Relaxed structures: I41md NbAs(001) on I41/a SrWO4(001)

5 cells of NbAs(001) on 2 of SrWO4(001), with [2-10] along [110]; the film is strained by −1.0% and −1.0% in the plane and +1.2% along its normal. The learned potential PET-MAD placed the film on the substrate, for up to three pairs of terminations. DFT then relaxed up to 6 Å on each side of the interface, with the rest of the substrate held and the rest of the film rigid, and the same atoms of each slab alone.

The interface (20 As, 20 Nb, 56 O, 14 Sr and 14 W atoms), relaxed in r2SCAN+rVV10:
124
Lattice="5.4062 5.4062 0 -5.4062 5.4062 0 0 0 44.8" pbc="T T F"
O -0.857 1.18 6.745
O 0.85 4.234 6.744
O -0.857 6.586 6.745
O 0.85 9.64 6.744
Sr 2.697 2.704 7.696
W -0.005 5.408 7.744
W 5.401 5.408 7.744
Sr 2.697 8.11 7.696
O -1.295 4.533 8.662
O 4.111 4.533 8.662
O -4.118 6.281 8.663
O 1.288 6.281 8.663
O -1.272 1.89 9.65
O 1.267 3.517 9.651
O -1.272 7.296 9.65
O 1.267 8.923 9.651
W -0.002 2.703 10.613
Sr -2.705 5.406 10.624
Sr 2.701 5.406 10.624
W -0.002 8.109 10.613
O 0.777 1.449 11.611
O -0.78 3.958 11.612
O 0.777 6.856 11.611
O -0.779 9.364 11.612
O -3.48 3.975 12.611
O 1.926 3.975 12.611
O -1.926 6.837 12.611
O 3.48 6.837 12.611
Sr 0 0 13.6
W -2.703 2.703 13.6
W 2.703 2.703 13.6
Sr 0 5.406 13.6
O 1.431 1.926 14.588
O -1.431 3.48 14.588
O 1.431 7.332 14.588
O -1.431 8.886 14.588
O -3.975 4.629 15.572
O 1.431 4.629 15.572
O -1.431 6.183 15.572
O 3.975 6.183 15.572
Sr 0 2.703 16.561
W -2.703 5.406 16.561
W 2.703 5.406 16.561
Sr 0 8.109 16.561
O -1.926 4.134 17.549
O 3.48 4.134 17.549
O -3.48 6.678 17.549
O 1.926 6.678 17.549
O -0.777 1.272 18.533
O 0.777 4.134 18.533
O -0.777 6.679 18.533
O 0.777 9.54 18.533
W 0 0 19.521
Sr -2.703 2.703 19.521
Sr 2.703 2.703 19.521
W 0 5.406 19.521
O -1.272 4.629 20.51
O 4.134 4.629 20.51
O -4.134 6.183 20.51
O 1.272 6.183 20.51
O 1.278 3.574 21.385
O -1.26 1.897 21.467
O 1.305 8.849 21.49
O -1.386 7.369 21.57
W 0.033 2.752 22.355
Sr -2.758 5.328 22.483
W -0.043 8.159 22.462
Sr 2.68 5.457 22.602
O -0.754 4.003 23.344
O 0.897 1.566 23.364
O -0.714 9.497 23.407
O 0.6 6.855 23.489
O -3.559 4.076 24.658
O 2.109 4.176 24.668
O 3.436 7.031 24.72
Sr 0.191 0.427 25.39
Sr -0.087 5.049 25.438
W 2.397 8.085 25.703
W 2.723 3.119 26.022
O -2.394 6.642 26.045
O 0.9 7.1 26.188
O -1.082 9.363 26.417
O 0.805 2.913 26.557
O -1.912 3.96 26.684
Nb -2.58 5.762 28.003
Nb -1.377 2.591 28.188
Nb 0.954 6.992 28.208
Nb 1.759 3.558 28.43
Nb -0.305 9.978 28.364
As -0.345 4.87 29.114
As 0.744 1.345 29.185
As 2.98 5.77 29.172
As -1.403 7.811 29.155
As -3.521 3.646 29.284
Nb 1.311 5.233 31.149
Nb -0.829 0.865 31.194
Nb -1.876 4.141 31.172
Nb -2.994 7.358 31.159
Nb 0.223 8.451 31.175
As 0.263 3.051 32.154
As 3.469 4.123 32.158
As -4.069 5.2 32.172
As -0.838 6.296 32.173
As 2.408 7.377 32.159
Nb 0.787 1.425 34.133
Nb -3.538 3.587 34.133
Nb -0.294 4.668 34.133
Nb 2.949 5.75 34.133
Nb -1.376 7.912 34.133
As -1.375 2.505 35.125
As 1.868 3.586 35.125
As -2.457 5.748 35.125
As 0.787 6.83 35.125
As -0.294 10.073 35.125
Nb 0.246 3.042 37.125
Nb 3.49 4.123 37.125
Nb -4.079 5.204 37.125
Nb -0.835 6.285 37.125
Nb 2.408 7.367 37.125
As -0.833 0.879 38.074
As -1.915 4.123 38.074
As 1.329 5.204 38.074
As -2.996 7.366 38.074
As 0.248 8.448 38.074

The strained slab of I41md NbAs(001) alone (20 As and 20 Nb atoms), relaxed in r2SCAN+rVV10:
40
Lattice="5.4062 5.4062 0 -5.4062 5.4062 0 0 0 23.04" pbc="T T F"
Nb -1.414 2.518 6.65
Nb -2.508 5.73 6.61
Nb 0.717 6.855 6.619
Nb -0.322 10.014 6.625
Nb 1.808 3.541 6.654
As 2.9 5.733 7.429
As 0.735 1.384 7.477
As -0.343 4.675 7.479
As -1.435 7.889 7.506
As 1.829 8.978 7.508
Nb -1.963 4.114 9.476
Nb 1.282 5.194 9.452
Nb 4.518 6.27 9.452
Nb -3.05 7.35 9.475
Nb 0.197 8.435 9.477
As 0.197 3.029 10.456
As 3.436 4.112 10.457
As -4.133 5.191 10.461
As -0.88 6.273 10.461
As 2.364 7.352 10.457
Nb 0.737 1.407 12.42
Nb -0.344 4.651 12.42
Nb 2.9 5.732 12.42
Nb -1.425 7.895 12.42
Nb 1.818 8.976 12.42
As -1.425 2.487 13.412
As 1.819 3.568 13.412
As -2.506 5.731 13.412
As 0.738 6.812 13.412
As -0.344 10.056 13.412
Nb 0.196 3.024 15.412
Nb 3.44 4.106 15.412
Nb -4.129 5.187 15.412
Nb -0.885 6.268 15.412
Nb 2.359 7.349 15.412
As -1.964 4.105 16.361
As 1.279 5.187 16.361
As 4.523 6.268 16.361
As -3.046 7.349 16.361
As 0.198 8.43 16.361
